Relaxed structures: Cmc21 WP2(010) on P6/mmm TaB2(0001)

5 cells of WP2(010) on 10 of TaB2(0001), with [20-1] along [5-4-10]; the film is strained by +3.5% and +0.8% in the plane and −1.0% along its normal. The learned potential PET-MAD placed the film on the substrate, for up to three pairs of terminations. DFT then relaxed up to 6 Å on each side of the interface, with the rest of the substrate held and the rest of the film rigid, and the same atoms of each slab alone.

The interface (80 B, 60 P, 40 Ta and 30 W atoms), relaxed in r2SCAN+rVV10:
210
Lattice="-1.541 8.0072 0 -9.2459 -5.3381 0 0 0 43.2" pbc="T T F"
B -9.244 -3.561 7.249
B -9.245 -1.782 7.249
B -6.163 -1.782 7.249
B -7.703 -0.891 7.249
B -4.621 -0.891 7.249
B -7.704 0.887 7.249
B -4.622 0.887 7.249
B -1.54 0.887 7.249
B -9.244 1.777 7.249
B -6.162 1.778 7.249
B -3.08 1.778 7.249
B -9.245 3.556 7.249
B -6.163 3.556 7.249
B -3.081 3.556 7.249
B -7.703 4.447 7.249
B -4.621 4.447 7.249
B -1.539 4.447 7.249
B -4.622 6.225 7.249
B -1.54 6.225 7.249
B -3.08 7.116 7.249
Ta -7.705 -2.671 8.877
Ta -9.246 -0.002 8.877
Ta -6.164 -0.002 8.877
Ta -3.082 -0.002 8.877
Ta -7.705 2.667 8.877
Ta -4.623 2.667 8.877
Ta -1.541 2.667 8.877
Ta -6.164 5.336 8.877
Ta -3.082 5.336 8.877
Ta -1.541 8.005 8.877
B -7.706 -4.449 10.513
B -9.246 -3.559 10.513
B -6.164 -3.559 10.513
B -9.247 -1.779 10.513
B -6.165 -1.779 10.513
B -3.083 -1.78 10.513
B -7.705 -0.89 10.513
B -4.623 -0.89 10.513
B -1.541 -0.89 10.513
B -7.706 0.89 10.513
B -4.624 0.89 10.513
B -1.542 0.89 10.513
B -9.246 1.779 10.513
B -6.164 1.779 10.513
B -3.082 1.779 10.513
B -6.165 3.559 10.513
B -3.083 3.559 10.513
B -4.623 4.448 10.513
B -1.541 4.448 10.513
B -1.542 6.228 10.513
Ta -7.705 -2.669 12.155
Ta -4.623 -2.669 12.155
Ta -9.246 0 12.155
Ta -6.164 0 12.155
Ta -3.082 0 12.155
Ta 0 0 12.155
Ta -7.705 2.669 12.155
Ta -4.623 2.669 12.155
Ta -1.541 2.669 12.155
Ta -3.082 5.338 12.155
B -7.705 -4.448 13.81
B -9.246 -3.559 13.81
B -6.164 -3.559 13.81
B -9.246 -1.779 13.81
B -6.164 -1.779 13.81
B -3.082 -1.779 13.81
B -7.705 -0.89 13.81
B -4.623 -0.89 13.81
B -1.541 -0.89 13.81
B -7.705 0.89 13.81
B -4.623 0.89 13.81
B -1.541 0.89 13.81
B -9.246 1.779 13.81
B -6.164 1.779 13.81
B -3.082 1.779 13.81
B -6.164 3.559 13.81
B -3.082 3.559 13.81
B -4.623 4.448 13.81
B -1.541 4.448 13.81
B -1.541 6.228 13.81
Ta -4.619 -2.656 15.448
Ta -6.161 0.008 15.437
Ta -1.55 2.66 15.441
Ta -1.54 7.999 15.444
Ta -7.701 -2.674 15.451
Ta -9.246 -0.01 15.452
Ta -3.083 -0.001 15.457
Ta -7.705 2.684 15.462
Ta -4.621 2.675 15.457
Ta -3.084 5.329 15.456
B -9.274 -3.583 17.084
B -9.262 -1.8 17.109
B -6.146 -1.765 17.094
B -7.686 -0.9 17.097
B -4.608 -0.864 17.137
B -7.685 0.903 17.075
B -4.624 0.915 17.137
B -1.549 0.88 17.133
B -9.244 1.762 17.095
B -6.156 1.821 17.12
B -9.237 3.542 17.113
B -3.088 3.542 17.146
B -6.165 3.582 17.147
B -1.545 4.419 17.128
B -1.544 6.187 17.117
B -3.078 7.099 17.104
B -3.09 -1.776 17.167
B -3.079 1.787 17.155
B -7.691 4.453 17.152
B -4.624 4.47 17.161
Ta -7.757 -2.71 18.634
Ta -9.191 -0.006 18.615
Ta -6.192 0.032 18.63
Ta -10.753 2.642 18.642
Ta -3.042 0.034 18.722
Ta -7.712 2.613 18.709
Ta -1.505 2.615 18.747
Ta -3.058 5.328 18.691
Ta -4.7 -2.618 18.769
Ta -4.641 2.708 18.759
P -6.518 -1.642 20.404
P -8.968 -3.684 20.533
P -6.305 3.615 20.542
P -3.107 7.022 20.536
P -10.202 -0.164 20.736
P -4.102 1.169 20.674
W -7.843 0.095 21.54
W -1.902 1.354 21.631
W -10.176 2.053 21.645
P -7.753 2.466 21.833
W -4.222 3.452 21.764
W -4.96 -2.428 21.974
P -5.314 0.02 22.019
P -1.759 3.734 22.039
P -4.153 5.932 22.04
P -6.924 -1.713 23.333
P -0.925 -0.018 23.438
P -9.286 0.463 23.499
P -3.415 1.964 23.522
W -5.95 1.671 23.749
P -5.785 4.033 23.664
W -9.319 -1.988 23.774
W -3.451 -0.48 23.762
W -8.29 3.853 23.752
W -2.508 5.421 23.766
P -9.046 -4.213 24.882
P -5.753 -0.542 24.877
P -8.162 1.654 24.908
P -2.29 3.208 24.924
P -4.706 5.358 24.975
P -6.161 -3.438 26.042
P -8.627 -1.303 26.042
P -2.771 0.299 26.042
P -5.236 2.434 26.042
P -1.846 6.171 26.042
W -6.388 -1.273 27.211
W -0.532 0.329 27.211
W -8.853 0.862 27.211
W -2.998 2.464 27.211
W -5.463 4.599 27.211
P -9.721 -2.529 27.468
P -3.865 -0.927 27.468
P -6.331 1.208 27.468
P -8.796 3.343 27.468
P -2.94 4.945 27.468
P -5.559 -2.791 29.004
P -8.025 -0.656 29.004
P -2.169 0.946 29.004
P -10.491 1.48 29.004
P -4.635 3.081 29.004
W -8.082 -3.137 29.261
W -4.692 0.599 29.261
W -7.157 2.735 29.261
W -1.301 4.336 29.261
W -3.767 6.471 29.261
P -4.465 -1.563 30.431
P -6.931 0.573 30.431
P -1.075 2.174 30.431
P -9.396 2.708 30.431
P -3.54 4.309 30.431
P -7.372 -2.36 31.557
P -1.516 -0.759 31.557
P -9.837 -0.225 31.557
P -3.982 1.377 31.557
P -6.447 3.512 31.557
W -5.151 -2.316 32.761
W -7.616 -0.18 32.761
W -1.76 1.421 32.761
W -10.082 1.955 32.761
W -4.226 3.556 32.761
P -8.506 -3.583 32.925
P -5.115 0.153 32.925
P -7.581 2.288 32.925
P -1.725 3.89 32.925
P -4.191 6.025 32.925
W -9.328 -2.059 34.618
W -3.472 -0.458 34.618
W -5.938 1.678 34.618
W -8.403 3.813 34.618
W -2.548 5.414 34.618
P -6.788 -1.677 34.663
P -0.932 -0.076 34.663
P -9.254 0.458 34.663
P -3.398 2.059 34.663
P -5.863 4.195 34.663
P -8.949 -4.09 35.98
P -5.559 -0.354 35.98
P -8.024 1.782 35.98
P -2.168 3.383 35.98
P -4.634 5.518 35.98

The strained slab of Cmc21 WP2(010) alone (60 P and 30 W atoms), relaxed in r2SCAN+rVV10:
90
Lattice="-1.541 8.0072 0 -9.2459 -5.3381 0 0 0 28.8" pbc="T T F"
P -7.21 -2.31 6.661
P -1.354 -0.708 6.661
P -9.675 -0.175 6.661
P -3.819 1.427 6.661
P -6.285 3.562 6.661
W -5.094 -2.366 7.961
W -7.56 -0.231 7.961
W -1.704 1.37 7.961
W -10.025 1.904 7.961
W -4.17 3.506 7.961
P -8.404 -3.576 8.055
P -5.014 0.161 8.055
P -7.48 2.296 8.055
P -1.624 3.897 8.055
P -4.09 6.033 8.055
P -6.712 -1.716 9.694
P -0.856 -0.115 9.694
P -9.178 0.419 9.694
P -3.322 2.021 9.694
P -5.788 4.156 9.694
W -9.23 -2.071 9.882
W -3.375 -0.469 9.882
W -5.84 1.666 9.882
W -8.306 3.801 9.882
W -2.45 5.403 9.882
P -8.993 -4.263 11.098
P -5.603 -0.526 11.098
P -8.068 1.609 11.098
P -2.212 3.21 11.098
P -4.678 5.346 11.098
P -6.09 -3.468 12.208
P -8.556 -1.332 12.208
P -2.7 0.269 12.208
P -5.165 2.404 12.208
P -1.775 6.141 12.208
W -6.317 -1.303 13.377
W -0.461 0.299 13.377
W -8.782 0.833 13.377
W -2.927 2.434 13.377
W -5.392 4.569 13.377
P -9.65 -2.559 13.634
P -3.794 -0.957 13.634
P -6.26 1.178 13.634
P -8.725 3.313 13.634
P -2.869 4.915 13.634
P -5.488 -2.821 15.17
P -7.954 -0.686 15.17
P -2.098 0.916 15.17
P -10.419 1.45 15.17
P -4.564 3.051 15.17
W -8.011 -3.167 15.427
W -4.621 0.57 15.427
W -7.086 2.705 15.427
W -1.23 4.306 15.427
W -3.696 6.441 15.427
P -4.394 -1.592 16.597
P -6.859 0.543 16.597
P -1.004 2.144 16.597
P -9.325 2.678 16.597
P -3.469 4.28 16.597
P -7.301 -2.39 17.723
P -1.445 -0.789 17.723
P -9.766 -0.255 17.723
P -3.91 1.347 17.723
P -6.376 3.482 17.723
W -5.08 -2.345 18.927
W -7.545 -0.21 18.927
W -1.689 1.391 18.927
W -10.011 1.925 18.927
W -4.155 3.526 18.927
P -8.435 -3.613 19.09
P -5.045 0.123 19.09
P -7.51 2.259 19.09
P -1.654 3.86 19.09
P -4.12 5.995 19.09
W -9.257 -2.089 20.784
P -6.717 -1.707 20.829
W -3.401 -0.487 20.784
P -0.861 -0.106 20.829
P -9.182 0.428 20.829
W -5.867 1.648 20.784
P -3.327 2.029 20.829
W -8.332 3.783 20.784
P -5.792 4.165 20.829
W -2.477 5.385 20.784
P -8.878 -4.12 22.146
P -5.487 -0.383 22.146
P -7.953 1.752 22.146
P -2.097 3.353 22.146
P -4.563 5.489 22.146
